Relaxed structures: Fm-3m Al(110) on P63/mmc YSF(10-10)

6 cells of Al(110) on 1 of YSF(10-10), with [001] along [1-210]; the film is strained by +1.2% and −1.0% in the plane and +0.0% along its normal. The learned potential PET-MAD placed the film on the substrate, for up to three pairs of terminations. DFT then relaxed up to 6 Å on each side of the interface, with the rest of the substrate held and the rest of the film rigid, and the same atoms of each slab alone.

The interface (Al54F24S24Y24), relaxed in r2SCAN+rVV10:
126
Lattice="4.0266 0 0 0 16.708 0 0 0 48" pbc="T T F"
F 2.008 4.375 6.968
S 0.001 1.467 7.525
S 0.004 6.968 7.829
Y 4.019 4.144 7.879
Y 2.014 0.692 9.048
Y 2.016 8.198 9.028
F 2.014 12.564 9.077
F 2.017 3.252 9.229
F 0.003 4.552 10.043
S 0.004 15.524 9.954
S 0 9.873 10.053
Y 4.026 12.713 10.211
Y 2.012 4.185 11.333
S 2.015 6.934 11.371
F 2.017 13.079 11.423
S 2.013 1.499 11.6
F 4.025 4.122 12.404
Y 0.002 8.441 12.445
F 0.002 12.199 12.419
Y 0.001 16.642 12.458
F 2.013 4.177 13.64
S 2.013 9.796 13.64
Y 2.013 12.531 13.64
S 2.013 15.266 13.64
S 0 1.442 14.802
Y 0 4.177 14.802
S 0 6.912 14.802
F 0 12.531 14.802
Y 2.013 0 15.965
F 2.013 4.177 15.965
Y 2.013 8.354 15.965
F 2.013 12.531 15.965
F 0 4.177 17.127
S 0 9.796 17.127
Y 0 12.531 17.127
S 0 15.266 17.127
S 2.013 1.442 18.29
Y 2.013 4.177 18.29
S 2.013 6.912 18.29
F 2.013 12.531 18.29
Y 0 0 19.452
F 0 4.177 19.452
Y 0 8.354 19.452
F 0 12.531 19.452
F 2.013 4.177 20.614
S 2.013 9.796 20.614
Y 2.013 12.531 20.614
S 2.013 15.266 20.614
S 0 1.442 21.777
Y 0 4.177 21.777
S 0 6.912 21.777
F 0 12.531 21.777
F 2.002 12.863 22.913
F 2.02 4.566 22.983
Y 2.019 8.321 23.004
Y 2.023 16.706 23.003
F 0.009 3.729 23.988
Y 3.995 12.531 23.976
S 0.006 9.755 24.183
S 0.014 15.316 24.204
F 1.955 12.072 25.109
Y 2.021 4.159 25.198
S 2.039 1.439 25.394
S 2.05 6.899 25.37
F 3.95 12.937 26.166
F 0.025 4.309 26.307
Y 0.031 0.051 26.615
Y 0.044 8.281 26.607
Y 1.885 12.543 27.228
S 2.093 9.856 27.565
S 2.073 15.193 27.578
F 3.915 12.365 28.405
Al 3.272 1.349 29.721
Al 3.264 6.87 29.711
Al 3.248 4.11 29.827
Al 3.094 9.636 29.847
Al 3.107 15.268 29.855
Al 3.269 12.451 30.148
Al 1.236 2.724 31.123
Al 1.232 5.493 31.12
Al 1.192 8.255 31.167
Al 1.196 13.894 31.248
Al 1.196 16.661 31.165
Al 1.199 11.013 31.256
Al 3.23 1.334 32.587
Al 3.244 4.109 32.626
Al 3.226 6.877 32.585
Al 3.233 9.649 32.696
Al 3.234 15.264 32.692
Al 3.211 12.461 32.767
Al 1.217 2.711 34
Al 1.215 5.5 34.002
Al 1.225 8.256 34.026
Al 1.227 16.662 34.023
Al 1.21 11.053 34.081
Al 1.21 13.867 34.08
Al 3.233 1.321 35.497
Al 3.233 4.106 35.497
Al 3.233 6.89 35.497
Al 3.233 9.675 35.497
Al 3.233 12.46 35.497
Al 3.233 15.244 35.497
Al 1.218 2.71 36.936
Al 1.218 5.495 36.936
Al 1.218 8.28 36.936
Al 1.218 11.064 36.936
Al 1.218 13.849 36.936
Al 1.218 16.634 36.936
Al 3.232 1.316 38.303
Al 3.232 4.101 38.303
Al 3.232 6.885 38.303
Al 3.232 9.67 38.303
Al 3.232 12.455 38.303
Al 3.232 15.239 38.303
Al 1.219 2.702 39.772
Al 1.219 5.486 39.772
Al 1.219 8.271 39.772
Al 1.219 11.056 39.772
Al 1.219 13.84 39.772
Al 1.219 16.625 39.772
Al 3.232 1.307 41.082
Al 3.232 4.092 41.082
Al 3.232 6.876 41.082
Al 3.232 9.661 41.082
Al 3.232 12.446 41.082
Al 3.232 15.23 41.082

The strained slab of Fm-3m Al(110) alone (Al54), relaxed in r2SCAN+rVV10:
54
Lattice="4.0266 0 0 0 16.708 0 0 0 25.6" pbc="T T F"
Al 3.226 1.325 7.191
Al 3.226 4.109 7.191
Al 3.226 6.894 7.19
Al 3.225 9.679 7.19
Al 3.225 12.463 7.19
Al 3.225 15.248 7.191
Al 1.212 2.718 8.502
Al 1.212 5.502 8.501
Al 1.212 8.287 8.501
Al 1.212 11.072 8.501
Al 1.212 13.856 8.501
Al 1.212 16.641 8.501
Al 3.226 1.327 9.955
Al 3.226 4.112 9.955
Al 3.226 6.896 9.955
Al 3.226 9.681 9.955
Al 3.226 12.466 9.955
Al 3.226 15.251 9.955
Al 1.213 2.722 11.332
Al 1.213 5.507 11.332
Al 1.213 8.291 11.332
Al 1.213 11.076 11.332
Al 1.213 13.861 11.332
Al 1.213 16.645 11.332
Al 3.227 1.334 12.794
Al 3.227 4.119 12.794
Al 3.227 6.903 12.794
Al 3.227 9.688 12.794
Al 3.227 12.473 12.794
Al 3.227 15.257 12.794
Al 1.212 2.723 14.232
Al 1.212 5.508 14.232
Al 1.212 8.292 14.232
Al 1.212 11.077 14.232
Al 1.212 13.862 14.232
Al 1.212 16.646 14.232
Al 3.226 1.329 15.6
Al 3.226 4.114 15.6
Al 3.226 6.898 15.6
Al 3.226 9.683 15.6
Al 3.226 12.468 15.6
Al 3.226 15.252 15.6
Al 1.213 2.715 17.069
Al 1.213 5.499 17.069
Al 1.213 8.284 17.069
Al 1.213 11.069 17.069
Al 1.213 13.853 17.069
Al 1.213 16.638 17.069
Al 3.226 1.32 18.379
Al 3.226 4.105 18.379
Al 3.226 6.889 18.379
Al 3.226 9.674 18.379
Al 3.226 12.459 18.379
Al 3.226 15.243 18.379
